Relaxed crystal structures

NbNBr2 (Cmcm), relaxed in r2SCAN+D4:
{"group": "Cmcm", "cell": {"a": 15.205, "b": 7.911, "c": 4.078}, "sites": [["Nb", "4c", 0, 0.137, 0.25], ["N", "4c", 0, 0.8944, 0.25], ["Br", "8g", 0.1418, 0.2829, 0.25]]}

NbNBr2 (P21/m), relaxed in r2SCAN+D4:
{"group": "P2_1/m", "cell": {"a": 7.095, "b": 4.083, "c": 7.823, "beta": 90.19}, "sites": [["Nb", "2e", 0.1441, 0.25, 0.9574], ["N", "2e", 0.8864, 0.25, 0.0252], ["Br", "2e", 0.3788, 0.25, 0.1918], ["Br", "2e", 0.1827, 0.25, 0.6471]]}

NbCBr (Pmmn), relaxed in r2SCAN+D4:
{"group": "Pmmn", "origin": 1, "cell": {"a": 4.192, "b": 3.492, "c": 8.425}, "sites": [["Nb", "2b", 0, 0.5, 0.0879], ["C", "2a", 0, 0, 0.9512], ["Br", "2a", 0, 0, 0.3337]]}

NbSBr3 (P63/m), relaxed in r2SCAN+D4:
{"group": "P6_3/m", "cell": {"a": 9.453, "c": 4.704}, "sites": [["Nb", "2c", "1/3", "2/3", 0.25], ["S", "2d", "1/3", "2/3", 0.75], ["Br", "6h", 0.2816, 0.3859, 0.25]]}

NbSeBr3 (P63/m), relaxed in r2SCAN+D4:
{"group": "P6_3/m", "cell": {"a": 9.358, "c": 4.95}, "sites": [["Nb", "2c", "1/3", "2/3", 0.25], ["Se", "2d", "1/3", "2/3", 0.75], ["Br", "6h", 0.272, 0.3797, 0.25]]}

NbBr5 (C2/m), relaxed in r2SCAN+D4:
{"group": "C2/m", "cell": {"a": 6.6, "b": 18.841, "c": 6.564, "beta": 108.85}, "sites": [["Nb", "4g", 0, 0.1113, 0], ["Br", "4i", 0.2258, 0, 0.2292], ["Br", "8j", 0.2449, 0.1919, 0.2494], ["Br", "8j", 0.2318, 0.0986, 0.7718]]}
